Relaxed crystal structures

Nb3Ni3C (Fd-3m), relaxed in PBEsol:
{"group": "Fd-3m", "origin": 2, "cell": {"a": 11.239}, "sites": [["Nb", "48f", 0.427, 0.125, 0.125], ["Ni", "16c", 0, 0, 0], ["Ni", "32e", 0.2059, 0.2059, 0.2059], ["C", "16d", 0.5, 0.5, 0.5]]}

Zr3Cu3C (Fd-3m), relaxed in r2SCAN:
{"group": "Fd-3m", "origin": 2, "cell": {"a": 11.951}, "sites": [["Zr", "48f", 0.43, 0.125, 0.125], ["Cu", "16c", 0, 0, 0], ["Cu", "32e", 0.2034, 0.2034, 0.2034], ["C", "16d", 0.5, 0.5, 0.5]]}
